Relaxed structures from a DFT study of an adlayer of C6H6 on Si-terminated C54-TiSi2(111)

They can include metastable forms and reference structures, such as a clean host or a free molecule. Learned potentials proposed many of the starting structures, and made any amorphous part.

A slab (C6H6Si48Ti24), relaxed in rev-vdW-DF2 with the first 30 atoms held:
84
Lattice="11.8869 0 0 -3.2621 11.4608 0 0 0 27.5" pbc="T T F"
Si 0.07 2.651 6
Si 6.014 2.651 6
Si 2.945 6.471 6
Si 8.889 6.471 6
Si -0.123 10.292 6
Si 5.82 10.292 6
Si 3.042 1.896 6.934
Si 8.986 1.896 6.934
Si -0.026 5.716 6.934
Si 5.917 5.716 6.934
Si 2.849 9.536 6.934
Si 8.792 9.536 6.934
Ti 5.072 0.384 7.256
Ti 11.016 0.384 7.256
Ti 2.004 4.204 7.256
Ti 7.947 4.204 7.256
Ti -1.065 8.024 7.256
Ti 4.879 8.024 7.256
Ti -0.968 3.448 8.19
Ti 4.975 3.448 8.19
Ti 1.907 7.269 8.19
Ti 7.85 7.269 8.19
Ti -1.162 11.089 8.19
Ti 4.782 11.089 8.19
Si 1.062 1.936 8.512
Si 7.005 1.936 8.512
Si 3.937 5.757 8.512
Si 9.88 5.757 8.512
Si 0.868 9.577 8.512
Si 6.812 9.577 8.512
Si 3.997 1.21 9.457
Si 9.94 1.212 9.46
Si 0.929 5.031 9.459
Si 6.87 5.033 9.457
Si -2.14 8.851 9.459
Si 3.805 8.851 9.459
Si 2.921 3.454 9.737
Si 8.861 3.455 9.73
Si -0.148 7.273 9.735
Si 5.796 7.274 9.739
Si 2.726 11.09 9.733
Si 8.671 11.092 9.736
Si -0.046 2.705 10.542
Si 5.887 2.703 10.525
Si 2.829 6.522 10.541
Si 8.768 6.523 10.535
Si -0.242 10.342 10.541
Si 5.7 10.343 10.542
Ti 1.994 1.184 11.128
Ti 7.931 1.186 11.13
Ti -1.076 5.006 11.13
Ti 4.869 5.003 11.13
Ti 1.799 8.823 11.126
Ti 7.743 8.825 11.13
Ti 4.924 0.448 11.894
Ti 10.872 0.447 11.9
Ti 1.857 4.268 11.902
Ti 7.801 4.268 11.903
Ti -1.206 8.094 11.898
Ti 4.731 8.09 11.903
Si 9.762 2.75 12.23
Si 3.81 2.751 12.272
Si 0.741 6.571 12.262
Si 6.679 6.572 12.272
Si -2.327 10.391 12.265
Si 3.614 10.392 12.261
Si 0.206 2.599 12.904
Si 6.142 2.598 12.883
Si 3.078 6.423 12.902
Si 9.017 6.438 12.89
Si 0.009 10.25 12.902
Si 5.95 10.251 12.903
H 9.554 1.368 15.501
H 9.812 3.843 15.585
C 8.682 2.002 15.675
C 8.826 3.392 15.718
H 7.306 0.341 15.79
C 7.422 1.426 15.837
C 7.71 4.205 15.933
C 6.304 2.24 16.049
H 7.823 5.29 15.967
C 6.449 3.629 16.102
H 5.317 1.788 16.177
H 5.575 4.264 16.263

A slab (C6H6Si48Ti24), relaxed in rev-vdW-DF2 with the first 30 atoms held:
84
Lattice="11.8869 0 0 -3.2621 11.4608 0 0 0 27.5" pbc="T T F"
Si 0.07 2.651 6
Si 6.014 2.651 6
Si 2.945 6.471 6
Si 8.889 6.471 6
Si -0.123 10.292 6
Si 5.82 10.292 6
Si 3.042 1.896 6.934
Si 8.986 1.896 6.934
Si -0.026 5.716 6.934
Si 5.917 5.716 6.934
Si 2.849 9.536 6.934
Si 8.792 9.536 6.934
Ti 5.072 0.384 7.256
Ti 11.016 0.384 7.256
Ti 2.004 4.204 7.256
Ti 7.947 4.204 7.256
Ti -1.065 8.024 7.256
Ti 4.879 8.024 7.256
Ti -0.968 3.448 8.19
Ti 4.975 3.448 8.19
Ti 1.907 7.269 8.19
Ti 7.85 7.269 8.19
Ti -1.162 11.089 8.19
Ti 4.782 11.089 8.19
Si 1.062 1.936 8.512
Si 7.005 1.936 8.512
Si 3.937 5.757 8.512
Si 9.88 5.757 8.512
Si 0.868 9.577 8.512
Si 6.812 9.577 8.512
Si 3.997 1.212 9.459
Si 9.941 1.211 9.459
Si 0.927 5.032 9.458
Si 6.872 5.031 9.46
Si -2.139 8.851 9.459
Si 3.804 8.852 9.457
Si 2.92 3.454 9.737
Si 8.864 3.454 9.738
Si -0.146 7.273 9.738
Si 5.796 7.273 9.733
Si 2.726 11.093 9.737
Si 8.67 11.092 9.735
Si -0.049 2.704 10.528
Si 5.895 2.706 10.542
Si 2.819 6.522 10.522
Si 8.771 6.522 10.541
Si -0.241 10.343 10.542
Si 5.702 10.345 10.539
Ti 1.991 1.184 11.131
Ti 7.935 1.184 11.129
Ti -1.075 5.004 11.131
Ti 4.864 5.008 11.133
Ti 1.8 8.823 11.129
Ti 7.742 8.825 11.125
Ti 4.924 0.449 11.903
Ti 10.867 0.449 11.898
Ti 1.86 4.278 11.906
Ti 7.797 4.272 11.901
Ti -1.214 8.091 11.898
Ti 4.736 8.095 11.893
Si 3.809 2.751 12.256
Si 9.742 2.752 12.269
Si 0.737 6.574 12.278
Si 6.682 6.575 12.264
Si -2.331 10.391 12.261
Si 3.612 10.392 12.266
Si 0.19 2.606 12.877
Si 6.143 2.607 12.903
Si 3.069 6.449 12.879
Si 9.019 6.426 12.902
Si 0.007 10.245 12.902
Si 5.949 10.247 12.9
H -0.465 4.89 15.628
C 0.551 5.275 15.745
H -0.068 7.345 15.723
H 1.452 3.311 15.798
C 1.627 4.388 15.832
C 0.773 6.653 15.796
C 2.074 7.144 15.928
H 3.77 4.184 16.023
C 2.928 4.878 15.964
C 3.153 6.257 16.009
H 2.251 8.222 15.956
H 4.169 6.642 16.11

A slab (C6H6Si48Ti24), relaxed in rev-vdW-DF2 with the first 30 atoms held:
84
Lattice="11.8869 0 0 -3.2621 11.4608 0 0 0 27.5" pbc="T T F"
Si 0.07 2.651 6
Si 6.014 2.651 6
Si 2.945 6.471 6
Si 8.889 6.471 6
Si -0.123 10.292 6
Si 5.82 10.292 6
Si 3.042 1.896 6.934
Si 8.986 1.896 6.934
Si -0.026 5.716 6.934
Si 5.917 5.716 6.934
Si 2.849 9.536 6.934
Si 8.792 9.536 6.934
Ti 5.072 0.384 7.256
Ti 11.016 0.384 7.256
Ti 2.004 4.204 7.256
Ti 7.947 4.204 7.256
Ti -1.065 8.024 7.256
Ti 4.879 8.024 7.256
Ti -0.968 3.448 8.19
Ti 4.975 3.448 8.19
Ti 1.907 7.269 8.19
Ti 7.85 7.269 8.19
Ti -1.162 11.089 8.19
Ti 4.782 11.089 8.19
Si 1.062 1.936 8.512
Si 7.005 1.936 8.512
Si 3.937 5.757 8.512
Si 9.88 5.757 8.512
Si 0.868 9.577 8.512
Si 6.812 9.577 8.512
Si 3.997 1.211 9.459
Si 9.94 1.212 9.459
Si 0.928 5.031 9.46
Si 6.87 5.032 9.458
Si -2.14 8.852 9.457
Si 3.805 8.851 9.459
Si 2.92 3.454 9.738
Si 8.863 3.454 9.737
Si -0.148 7.273 9.733
Si 5.798 7.274 9.739
Si 2.727 11.092 9.735
Si 8.669 11.093 9.737
Si -0.048 2.706 10.542
Si 5.894 2.704 10.527
Si 2.828 6.522 10.541
Si 8.761 6.522 10.521
Si -0.241 10.345 10.539
Si 5.702 10.343 10.542
Ti 1.992 1.184 11.128
Ti 7.934 1.184 11.131
Ti -1.08 5.009 11.133
Ti 4.869 5.003 11.132
Ti 1.799 8.825 11.125
Ti 7.744 8.823 11.129
Ti 4.923 0.448 11.898
Ti 10.868 0.449 11.903
Ti 1.854 4.272 11.901
Ti 7.804 4.277 11.907
Ti -1.207 8.095 11.893
Ti 4.73 8.09 11.9
Si 3.798 2.752 12.269
Si 9.753 2.751 12.253
Si 0.738 6.574 12.265
Si 6.681 6.574 12.28
Si -2.331 10.392 12.265
Si 3.613 10.391 12.261
Si 0.2 2.606 12.904
Si 6.132 2.605 12.875
Si 3.075 6.426 12.902
Si 9.014 6.448 12.878
Si 0.006 10.247 12.9
Si 5.951 10.245 12.903
H 7.602 3.186 15.745
H 5.635 4.71 15.671
C 7.746 4.267 15.803
C 6.641 5.122 15.77
C 6.823 6.505 15.85
H 5.96 7.173 15.818
H 9.899 4.125 15.933
C 9.035 4.793 15.915
C 9.219 6.176 15.99
C 8.112 7.032 15.96
H 8.258 8.114 16.012
H -1.661 6.59 16.074

A slab (C6H6Si48Ti24), relaxed in rev-vdW-DF2 with the first 30 atoms held:
84
Lattice="11.8869 0 0 -3.2621 11.4608 0 0 0 27.5" pbc="T T F"
Si 0.07 2.651 6
Si 6.014 2.651 6
Si 2.945 6.471 6
Si 8.889 6.471 6
Si -0.123 10.292 6
Si 5.82 10.292 6
Si 3.042 1.896 6.934
Si 8.986 1.896 6.934
Si -0.026 5.716 6.934
Si 5.917 5.716 6.934
Si 2.849 9.536 6.934
Si 8.792 9.536 6.934
Ti 5.072 0.384 7.256
Ti 11.016 0.384 7.256
Ti 2.004 4.204 7.256
Ti 7.947 4.204 7.256
Ti -1.065 8.024 7.256
Ti 4.879 8.024 7.256
Ti -0.968 3.448 8.19
Ti 4.975 3.448 8.19
Ti 1.907 7.269 8.19
Ti 7.85 7.269 8.19
Ti -1.162 11.089 8.19
Ti 4.782 11.089 8.19
Si 1.062 1.936 8.512
Si 7.005 1.936 8.512
Si 3.937 5.757 8.512
Si 9.88 5.757 8.512
Si 0.868 9.577 8.512
Si 6.812 9.577 8.512
Si 3.997 1.211 9.459
Si 9.94 1.212 9.459
Si 0.928 5.031 9.46
Si 6.87 5.031 9.458
Si -2.14 8.852 9.457
Si 3.804 8.852 9.458
Si 2.92 3.453 9.737
Si 8.863 3.454 9.738
Si -0.147 7.273 9.734
Si 5.797 7.273 9.736
Si 2.727 11.093 9.735
Si 8.669 11.093 9.737
Si -0.049 2.705 10.542
Si 5.895 2.704 10.531
Si 2.827 6.523 10.54
Si 8.764 6.522 10.523
Si -0.241 10.345 10.539
Si 5.702 10.342 10.541
Ti 1.992 1.185 11.128
Ti 7.935 1.184 11.131
Ti -1.079 5.008 11.134
Ti 4.868 5.004 11.129
Ti 1.799 8.825 11.126
Ti 7.743 8.823 11.128
Ti 4.923 0.449 11.899
Ti 10.868 0.45 11.902
Ti 1.854 4.271 11.901
Ti 7.803 4.277 11.906
Ti -1.209 8.095 11.894
Ti 4.728 8.091 11.896
Si 3.801 2.753 12.268
Si 9.75 2.752 12.26
Si 0.738 6.574 12.265
Si 6.68 6.574 12.272
Si -2.332 10.392 12.266
Si 3.612 10.391 12.262
Si 0.199 2.608 12.902
Si 6.137 2.604 12.882
Si 3.075 6.426 12.899
Si 9.009 6.45 12.881
Si 0.005 10.247 12.899
Si 5.95 10.245 12.901
H 5.47 4.714 15.588
H 5.516 7.202 15.591
C 6.417 5.241 15.719
C 6.444 6.639 15.717
H 7.583 3.427 15.876
C 7.603 4.519 15.876
C 7.656 7.314 15.87
H 7.68 8.406 15.854
C 8.816 5.193 16.031
C 8.844 6.591 16.023
H 9.745 4.629 16.147
H 9.793 7.119 16.142

A slab (C6H6Si48Ti24), relaxed in rev-vdW-DF2 with the first 30 atoms held:
84
Lattice="11.8869 0 0 -3.2621 11.4608 0 0 0 27.5" pbc="T T F"
Si 0.07 2.651 6
Si 6.014 2.651 6
Si 2.945 6.471 6
Si 8.889 6.471 6
Si -0.123 10.292 6
Si 5.82 10.292 6
Si 3.042 1.896 6.934
Si 8.986 1.896 6.934
Si -0.026 5.716 6.934
Si 5.917 5.716 6.934
Si 2.849 9.536 6.934
Si 8.792 9.536 6.934
Ti 5.072 0.384 7.256
Ti 11.016 0.384 7.256
Ti 2.004 4.204 7.256
Ti 7.947 4.204 7.256
Ti -1.065 8.024 7.256
Ti 4.879 8.024 7.256
Ti -0.968 3.448 8.19
Ti 4.975 3.448 8.19
Ti 1.907 7.269 8.19
Ti 7.85 7.269 8.19
Ti -1.162 11.089 8.19
Ti 4.782 11.089 8.19
Si 1.062 1.936 8.512
Si 7.005 1.936 8.512
Si 3.937 5.757 8.512
Si 9.88 5.757 8.512
Si 0.868 9.577 8.512
Si 6.812 9.577 8.512
Si 3.997 1.21 9.456
Si 9.94 1.212 9.459
Si 0.929 5.031 9.459
Si 6.869 5.033 9.457
Si -2.14 8.85 9.459
Si 3.805 8.851 9.459
Si 2.921 3.454 9.737
Si 8.861 3.455 9.73
Si -0.148 7.273 9.735
Si 5.796 7.274 9.739
Si 2.726 11.09 9.732
Si 8.671 11.092 9.736
Si -0.046 2.705 10.543
Si 5.886 2.703 10.524
Si 2.829 6.522 10.541
Si 8.768 6.523 10.535
Si -0.243 10.341 10.541
Si 5.7 10.343 10.542
Ti 1.994 1.183 11.128
Ti 7.93 1.186 11.13
Ti -1.076 5.006 11.129
Ti 4.869 5.002 11.13
Ti 1.799 8.823 11.126
Ti 7.743 8.825 11.13
Ti 4.923 0.447 11.893
Ti 10.872 0.446 11.9
Ti 1.857 4.267 11.902
Ti 7.801 4.268 11.904
Ti -1.206 8.094 11.898
Ti 4.73 8.09 11.903
Si 9.763 2.749 12.228
Si 3.809 2.75 12.272
Si 0.741 6.571 12.262
Si 6.678 6.571 12.272
Si -2.327 10.391 12.265
Si 3.613 10.392 12.26
Si 0.206 2.598 12.905
Si 6.14 2.597 12.881
Si 3.078 6.423 12.902
Si 9.016 6.439 12.89
Si 0.009 10.249 12.902
Si 5.949 10.251 12.903
H 9.601 1.466 15.499
H 9.707 3.953 15.576
C 8.691 2.047 15.667
C 8.75 3.443 15.706
H 7.419 0.305 15.78
C 7.468 1.395 15.825
C 7.585 4.187 15.915
H 7.631 5.278 15.945
C 6.301 2.14 16.029
C 6.361 3.536 16.08
H 5.343 1.63 16.152
H 5.449 4.116 16.235

A slab (C12H12Si48Ti24), relaxed in rev-vdW-DF2 with the first 30 atoms held:
96
Lattice="11.8869 0 0 -3.2621 11.4608 0 0 0 27.5" pbc="T T F"
Si 0.07 2.651 6
Si 6.014 2.651 6
Si 2.945 6.471 6
Si 8.889 6.471 6
Si -0.123 10.292 6
Si 5.82 10.292 6
Si 3.042 1.896 6.934
Si 8.986 1.896 6.934
Si -0.026 5.716 6.934
Si 5.917 5.716 6.934
Si 2.849 9.536 6.934
Si 8.792 9.536 6.934
Ti 5.072 0.384 7.256
Ti 11.016 0.384 7.256
Ti 2.004 4.204 7.256
Ti 7.947 4.204 7.256
Ti -1.065 8.024 7.256
Ti 4.879 8.024 7.256
Ti -0.968 3.448 8.19
Ti 4.975 3.448 8.19
Ti 1.907 7.269 8.19
Ti 7.85 7.269 8.19
Ti -1.162 11.089 8.19
Ti 4.782 11.089 8.19
Si 1.062 1.936 8.512
Si 7.005 1.936 8.512
Si 3.937 5.757 8.512
Si 9.88 5.757 8.512
Si 0.868 9.577 8.512
Si 6.812 9.577 8.512
Si 3.997 1.21 9.46
Si 9.939 1.211 9.458
Si 0.928 5.031 9.456
Si 6.872 5.033 9.459
Si -2.139 8.852 9.46
Si 3.801 8.854 9.458
Si 2.921 3.451 9.732
Si 8.866 3.453 9.738
Si -0.148 7.274 9.739
Si 5.793 7.275 9.729
Si 2.728 11.095 9.742
Si 8.67 11.094 9.737
Si -0.055 2.702 10.525
Si 5.895 2.703 10.545
Si 2.82 6.525 10.525
Si 8.774 6.526 10.547
Si -0.24 10.345 10.546
Si 5.699 10.345 10.527
Ti 1.99 1.188 11.133
Ti 7.937 1.185 11.133
Ti -1.073 5.003 11.129
Ti 4.862 5.007 11.127
Ti 1.8 8.824 11.131
Ti 7.741 8.828 11.133
Ti 4.922 0.452 11.905
Ti 10.877 0.461 11.903
Ti 1.859 4.274 11.888
Ti 7.8 4.269 11.898
Ti -1.214 8.089 11.906
Ti 4.731 8.09 11.901
Si 6.694 6.571 12.228
Si 3.806 2.756 12.265
Si 9.751 2.755 12.277
Si 0.736 6.572 12.278
Si -2.328 10.393 12.26
Si 3.602 10.394 12.281
Si 0.196 2.632 12.883
Si 6.143 2.612 12.907
Si 3.069 6.424 12.881
Si 9.026 6.415 12.911
Si 0.008 10.246 12.908
Si 5.939 10.258 12.872
H 6.464 5.283 15.48
H 8.517 0.997 15.61
H 6.673 7.76 15.568
H 8.771 3.471 15.673
C 5.584 5.898 15.681
C 5.7 7.29 15.726
C 9.506 1.44 15.753
C 9.648 2.83 15.784
H 4.246 4.207 15.812
C 10.629 0.619 15.884
C 10.914 3.399 15.942
H -0.861 4.486 15.95
C 4.339 5.294 15.867
H 7.257 10.994 15.857
C 0.009 1.186 16.043
C 4.571 8.078 15.966
H 4.66 9.167 15.997
H 0.887 0.544 16.135
C 0.152 2.577 16.069
C 3.209 6.084 16.104
H 1.143 3.02 16.188
H 2.233 5.614 16.245
C 3.326 7.476 16.158
H 2.442 8.091 16.334

A slab (C12H12Si48Ti24), relaxed in rev-vdW-DF2 with the first 30 atoms held:
96
Lattice="11.8869 0 0 -3.2621 11.4608 0 0 0 27.5" pbc="T T F"
Si 0.07 2.651 6
Si 6.014 2.651 6
Si 2.945 6.471 6
Si 8.889 6.471 6
Si -0.123 10.292 6
Si 5.82 10.292 6
Si 3.042 1.896 6.934
Si 8.986 1.896 6.934
Si -0.026 5.716 6.934
Si 5.917 5.716 6.934
Si 2.849 9.536 6.934
Si 8.792 9.536 6.934
Ti 5.072 0.384 7.256
Ti 11.016 0.384 7.256
Ti 2.004 4.204 7.256
Ti 7.947 4.204 7.256
Ti -1.065 8.024 7.256
Ti 4.879 8.024 7.256
Ti -0.968 3.448 8.19
Ti 4.975 3.448 8.19
Ti 1.907 7.269 8.19
Ti 7.85 7.269 8.19
Ti -1.162 11.089 8.19
Ti 4.782 11.089 8.19
Si 1.062 1.936 8.512
Si 7.005 1.936 8.512
Si 3.937 5.757 8.512
Si 9.88 5.757 8.512
Si 0.868 9.577 8.512
Si 6.812 9.577 8.512
Si 3.997 1.211 9.46
Si 9.94 1.211 9.46
Si 0.928 5.032 9.459
Si 6.871 5.032 9.459
Si -2.142 8.853 9.456
Si 3.802 8.852 9.456
Si 2.92 3.453 9.739
Si 8.864 3.453 9.739
Si -0.148 7.274 9.732
Si 5.795 7.274 9.732
Si 2.727 11.094 9.737
Si 8.67 11.094 9.737
Si -0.049 2.704 10.536
Si 5.894 2.704 10.536
Si 2.826 6.523 10.533
Si 8.77 6.523 10.533
Si -0.243 10.342 10.54
Si 5.7 10.342 10.54
Ti 1.992 1.184 11.131
Ti 7.935 1.184 11.131
Ti -1.078 5.006 11.131
Ti 4.865 5.006 11.131
Ti 1.798 8.824 11.128
Ti 7.741 8.824 11.128
Ti 4.923 0.451 11.901
Ti 10.866 0.451 11.901
Ti 1.858 4.275 11.905
Ti 7.801 4.275 11.905
Ti -1.215 8.095 11.891
Ti 4.729 8.095 11.891
Si 3.803 2.753 12.269
Si 9.746 2.753 12.27
Si 0.737 6.574 12.254
Si 6.68 6.574 12.254
Si -2.336 10.392 12.269
Si 3.607 10.392 12.269
Si 0.197 2.605 12.89
Si 6.14 2.606 12.89
Si 3.062 6.443 12.895
Si 9.006 6.444 12.895
Si 0.003 10.25 12.899
Si 5.946 10.25 12.899
H -0.885 5.147 15.232
H 5.059 5.14 15.236
H -0.523 7.607 15.238
H 5.413 7.602 15.236
C 0.065 5.556 15.585
C 6.008 5.554 15.586
C 0.271 6.938 15.581
C 6.21 6.936 15.579
H 0.919 3.62 16.018
H 6.869 3.621 16.022
C 1.079 4.7 16.017
C 7.026 4.702 16.018
C 1.495 7.465 16
C 7.432 7.468 15.995
H 1.66 8.544 15.982
H 7.594 8.548 15.975
C 2.301 5.226 16.444
C 8.246 5.232 16.442
C 2.51 6.607 16.432
C 8.451 6.615 16.426
H 3.094 4.558 16.786
H 9.042 4.568 16.784
H 3.466 7.015 16.766
H 9.406 7.026 16.758

A slab (C12H12Si48Ti24), relaxed in rev-vdW-DF2 with the first 30 atoms held:
96
Lattice="11.8869 0 0 -3.2621 11.4608 0 0 0 27.5" pbc="T T F"
Si 0.07 2.651 6
Si 6.014 2.651 6
Si 2.945 6.471 6
Si 8.889 6.471 6
Si -0.123 10.292 6
Si 5.82 10.292 6
Si 3.042 1.896 6.934
Si 8.986 1.896 6.934
Si -0.026 5.716 6.934
Si 5.917 5.716 6.934
Si 2.849 9.536 6.934
Si 8.792 9.536 6.934
Ti 5.072 0.384 7.256
Ti 11.016 0.384 7.256
Ti 2.004 4.204 7.256
Ti 7.947 4.204 7.256
Ti -1.065 8.024 7.256
Ti 4.879 8.024 7.256
Ti -0.968 3.448 8.19
Ti 4.975 3.448 8.19
Ti 1.907 7.269 8.19
Ti 7.85 7.269 8.19
Ti -1.162 11.089 8.19
Ti 4.782 11.089 8.19
Si 1.062 1.936 8.512
Si 7.005 1.936 8.512
Si 3.937 5.757 8.512
Si 9.88 5.757 8.512
Si 0.868 9.577 8.512
Si 6.812 9.577 8.512
Si 3.998 1.212 9.46
Si 9.941 1.211 9.455
Si 0.927 5.034 9.458
Si 6.873 5.032 9.46
Si -2.139 8.851 9.46
Si 3.802 8.851 9.459
Si 2.918 3.454 9.73
Si 8.864 3.454 9.739
Si -0.147 7.276 9.742
Si 5.796 7.274 9.737
Si 2.73 11.094 9.74
Si 8.671 11.091 9.731
Si -0.055 2.706 10.527
Si 5.899 2.706 10.547
Si 2.825 6.525 10.527
Si 8.773 6.526 10.546
Si -0.241 10.344 10.546
Si 5.695 10.342 10.523
Ti 1.988 1.187 11.127
Ti 7.94 1.184 11.129
Ti -1.074 5.004 11.131
Ti 4.866 5.007 11.133
Ti 1.802 8.826 11.134
Ti 7.74 8.829 11.132
Ti 4.927 0.449 11.899
Ti 10.874 0.455 11.887
Ti 1.858 4.27 11.901
Ti 7.8 4.268 11.906
Ti -1.215 8.093 11.905
Ti 4.742 8.102 11.905
Si 3.819 2.751 12.23
Si 9.752 2.752 12.277
Si 0.729 6.574 12.28
Si 6.686 6.572 12.258
Si -2.329 10.396 12.264
Si 3.615 10.397 12.281
Si 0.199 2.604 12.885
Si 6.152 2.595 12.911
Si 3.066 6.436 12.874
Si 9.021 6.425 12.908
Si 0.008 10.251 12.908
Si 5.949 10.274 12.879
H 3.573 1.352 15.472
H 3.905 3.815 15.586
H 2.521 8.606 15.637
C 2.725 2.007 15.682
C 2.909 3.391 15.741
H 2.717 11.083 15.737
H 1.305 0.384 15.801
H 4.562 7.187 15.813
C 3.502 9.07 15.767
C 3.611 10.462 15.819
C 1.452 1.464 15.866
C 4.646 8.275 15.86
H 8.215 0.686 15.985
C 1.822 4.232 15.992
H 1.965 5.314 16.034
C 5.902 8.869 16.005
C 4.865 11.059 15.961
C 0.364 2.306 16.115
H 6.798 8.248 16.065
C 6.012 10.262 16.052
C 0.549 3.69 16.182
H 6.994 10.727 16.158
H 11.253 1.884 16.256
H -0.303 4.346 16.368

A slab (C12H12Si48Ti24), relaxed in rev-vdW-DF2 with the first 30 atoms held:
96
Lattice="11.8869 0 0 -3.2621 11.4608 0 0 0 27.5" pbc="T T F"
Si 0.07 2.651 6
Si 6.014 2.651 6
Si 2.945 6.471 6
Si 8.889 6.471 6
Si -0.123 10.292 6
Si 5.82 10.292 6
Si 3.042 1.896 6.934
Si 8.986 1.896 6.934
Si -0.026 5.716 6.934
Si 5.917 5.716 6.934
Si 2.849 9.536 6.934
Si 8.792 9.536 6.934
Ti 5.072 0.384 7.256
Ti 11.016 0.384 7.256
Ti 2.004 4.204 7.256
Ti 7.947 4.204 7.256
Ti -1.065 8.024 7.256
Ti 4.879 8.024 7.256
Ti -0.968 3.448 8.19
Ti 4.975 3.448 8.19
Ti 1.907 7.269 8.19
Ti 7.85 7.269 8.19
Ti -1.162 11.089 8.19
Ti 4.782 11.089 8.19
Si 1.062 1.936 8.512
Si 7.005 1.936 8.512
Si 3.937 5.757 8.512
Si 9.88 5.757 8.512
Si 0.868 9.577 8.512
Si 6.812 9.577 8.512
Si 3.998 1.211 9.458
Si 9.939 1.213 9.459
Si 0.927 5.031 9.459
Si 6.872 5.029 9.458
Si -2.143 8.855 9.457
Si 3.805 8.851 9.459
Si 2.921 3.454 9.736
Si 8.865 3.451 9.738
Si -0.151 7.274 9.731
Si 5.795 7.272 9.736
Si 2.728 11.095 9.738
Si 8.666 11.097 9.729
Si -0.055 2.705 10.538
Si 5.896 2.7 10.543
Si 2.828 6.523 10.544
Si 8.76 6.524 10.528
Si 5.7 10.343 10.53
Si -0.236 10.35 10.541
Ti 1.992 1.19 11.129
Ti 7.939 1.183 11.134
Ti -1.083 5.008 11.127
Ti 4.869 5.004 11.127
Ti 1.799 8.825 11.128
Ti 7.739 8.825 11.131
Ti 4.925 0.453 11.902
Ti 10.873 0.454 11.908
Ti 1.86 4.272 11.899
Ti 7.801 4.27 11.897
Ti -1.209 8.089 11.9
Ti 4.729 8.086 11.901
Si 0.747 6.57 12.237
Si -2.313 10.392 12.211
Si 3.807 2.754 12.269
Si 9.751 2.755 12.283
Si 6.683 6.569 12.272
Si 3.606 10.391 12.269
Si 0.202 2.619 12.901
Si 6.144 2.612 12.905
Si 3.079 6.42 12.909
Si 9.015 6.434 12.889
Si 0.015 10.24 12.902
Si 5.942 10.243 12.882
H -2.611 10.449 15.166
H -0.075 5.08 15.272
H 2.301 0.838 15.39
H 9.42 4.489 15.608
C -0.78 5.84 15.617
C -2.918 11.404 15.597
C 1.272 0.979 15.73
H 0.702 7.41 15.689
C 9.761 5.509 15.8
C -0.347 7.147 15.844
H 6.923 10.778 15.9
C 10.908 0.129 16.009
C 8.85 6.486 16.219
C 0.875 2.201 16.281
C -1.256 8.122 16.264
H 1.599 3.013 16.384
H 7.798 6.226 16.356
H -0.915 9.143 16.447
C 9.287 7.791 16.453
C 10.513 1.35 16.56
C -0.446 2.382 16.702
H 8.579 8.553 16.785
H 9.48 1.495 16.881
H -0.75 3.333 17.142

A slab (C18H18Si48Ti24), relaxed in rev-vdW-DF2 with the first 30 atoms held:
108
Lattice="11.8869 0 0 -3.2621 11.4608 0 0 0 27.5" pbc="T T F"
Si 0.07 2.651 6
Si 6.014 2.651 6
Si 2.945 6.471 6
Si 8.889 6.471 6
Si -0.123 10.292 6
Si 5.82 10.292 6
Si 3.042 1.896 6.934
Si 8.986 1.896 6.934
Si -0.026 5.716 6.934
Si 5.917 5.716 6.934
Si 2.849 9.536 6.934
Si 8.792 9.536 6.934
Ti 5.072 0.384 7.256
Ti 11.016 0.384 7.256
Ti 2.004 4.204 7.256
Ti 7.947 4.204 7.256
Ti -1.065 8.024 7.256
Ti 4.879 8.024 7.256
Ti -0.968 3.448 8.19
Ti 4.975 3.448 8.19
Ti 1.907 7.269 8.19
Ti 7.85 7.269 8.19
Ti -1.162 11.089 8.19
Ti 4.782 11.089 8.19
Si 1.062 1.936 8.512
Si 7.005 1.936 8.512
Si 3.937 5.757 8.512
Si 9.88 5.757 8.512
Si 0.868 9.577 8.512
Si 6.812 9.577 8.512
Si 3.995 1.21 9.46
Si 9.941 1.211 9.46
Si 0.923 5.032 9.455
Si 6.873 5.03 9.458
Si -2.141 8.855 9.46
Si 3.804 8.85 9.459
Si 2.918 3.453 9.731
Si 8.866 3.451 9.736
Si -0.15 7.276 9.733
Si 5.796 7.273 9.738
Si 2.727 11.093 9.739
Si 8.673 11.095 9.742
Si -0.051 2.703 10.538
Si 5.897 2.702 10.536
Si 2.826 6.523 10.537
Si 8.768 6.524 10.528
Si -0.245 10.346 10.544
Si 5.702 10.344 10.53
Ti 1.991 1.189 11.136
Ti 7.936 1.183 11.13
Ti -1.08 5.006 11.131
Ti 4.866 5.002 11.124
Ti 1.799 8.824 11.131
Ti 7.744 8.824 11.136
Ti 4.927 0.452 11.902
Ti 10.873 0.452 11.909
Ti 1.857 4.271 11.892
Ti 7.797 4.269 11.894
Ti -1.209 8.093 11.903
Ti 4.728 8.09 11.898
Si 3.815 2.755 12.245
Si 0.745 6.57 12.236
Si 9.748 2.751 12.269
Si 6.668 6.568 12.275
Si -2.324 10.393 12.277
Si 3.606 10.392 12.276
Si 0.191 2.623 12.902
Si 6.139 2.614 12.897
Si 3.08 6.424 12.893
Si 9.007 6.424 12.878
Si 0.015 10.244 12.909
Si 5.946 10.236 12.878
H 8.325 0.797 15.281
H 2.37 4.058 15.259
H 2.619 1.587 15.369
H 0.093 5.967 15.447
H 8.407 3.274 15.475
C 9.239 1.286 15.626
C 3.297 3.621 15.642
C 3.433 2.232 15.71
C 9.286 2.679 15.732
C -0.032 7.012 15.744
H 2.086 7.441 15.664
H 7.07 10.896 15.85
C 10.367 0.524 15.939
H 9.702 6.88 15.908
C 1.087 7.838 15.863
C 4.35 4.449 16.036
H 4.248 5.535 15.964
C -1.308 7.525 15.995
H 4.74 0.59 16.219
C 4.622 1.674 16.182
C 10.459 3.306 16.155
H 10.492 4.394 16.245
C 0.93 9.177 16.22
H 1.81 9.818 16.308
C 11.541 1.153 16.358
C -1.465 8.865 16.355
C -0.299 2.545 16.468
C 5.538 3.889 16.508
H -2.464 9.264 16.546
C -0.346 9.692 16.465
H 0.536 0.557 16.602
C 5.672 2.5 16.587
H 0.616 3.035 16.806
H 6.362 4.536 16.817
H -0.467 10.739 16.752
H 6.6 2.062 16.959
